Relaxed point defects in CaBi2O4 (C2/m)

Each is one defect in a periodic cell, named by the atoms that it adds and removes. Nearby atoms may have rearranged, and its site needn't be the most stable one. Unless it was free, the lattice is the bulk crystal's, which may come from another functional.

One Bi vacancy (Bi17Ca9O36, net moment 1 μB), relaxed in r2SCAN+rVV10:
62
Lattice="-9.195 0 4.9659 0 10.529 0 -1.8352 -15.7935 -10.0051" pbc="T T T"
O -4.192 -10.595 -7.757
O -4.195 -6.957 -7.783
O -4.094 -14.138 -7.676
O -1.973 -5.308 -7.362
Ca -6.39 -14.069 -7.317
O -2.032 -8.775 -7.318
O -2.053 -1.792 -7.294
Bi -9.009 -12.322 -5.962
O -6.91 -12.198 -6.022
Bi -9.077 -8.805 -6.041
O -6.935 -8.752 -6.023
Bi -2.273 -7.035 -6.008
O -6.944 -5.43 -6.009
Bi -9.089 -5.277 -5.989
Bi -2.27 -3.55 -5.953
Bi -2.318 -0.002 -5.979
Bi -6.383 -7.006 -4.21
O -8.501 -3.528 -4.167
O -8.438 -10.534 -4.093
O -8.483 -7.028 -4.134
O -1.685 -5.304 -4.093
O -1.694 -1.761 -4.113
O -1.731 1.708 -4.114
Bi -6.294 -10.535 -4.048
Bi -6.2 -3.543 -4.005
O -6.568 -8.725 -2.803
O -6.577 -5.293 -2.836
O -4.349 -3.188 -2.775
O -6.681 -1.809 -2.764
Ca -8.88 -8.788 -2.558
Ca -2.166 -3.495 -2.611
Ca -8.941 -1.785 -2.582
Ca -2.142 3.444 -2.623
Ca -8.839 -5.26 -2.547
Ca -2.246 -0.067 -2.517
O -4.541 -0.093 -2.138
O -3.707 4.841 -1.466
Bi -4.788 -2.007 -1.12
O -2.714 1.812 -1.129
O -2.465 5.169 -1.054
O -9.345 -7.05 -1.019
O -9.338 -3.527 -1.025
O -9.383 -0.012 -1.042
O -2.586 -1.859 -0.943
Bi -4.732 1.587 -0.678
Bi -8.709 -5.305 0.921
Bi -8.735 -1.76 0.909
O -4.173 0.136 0.888
Bi -8.758 1.709 0.92
Bi -2.066 7.036 0.937
Bi -1.924 -0.028 0.986
O -4.121 3.27 1.031
O -4.139 7.026 0.963
Bi -2 3.438 1.066
O -9.07 -3.528 2.174
O -9.117 -0.009 2.23
O -9.082 3.453 2.204
Ca -4.691 5.206 2.253
Ca -4.704 8.753 2.352
O -6.972 5.259 2.648
O -6.988 8.749 2.646
O -6.879 1.714 2.703
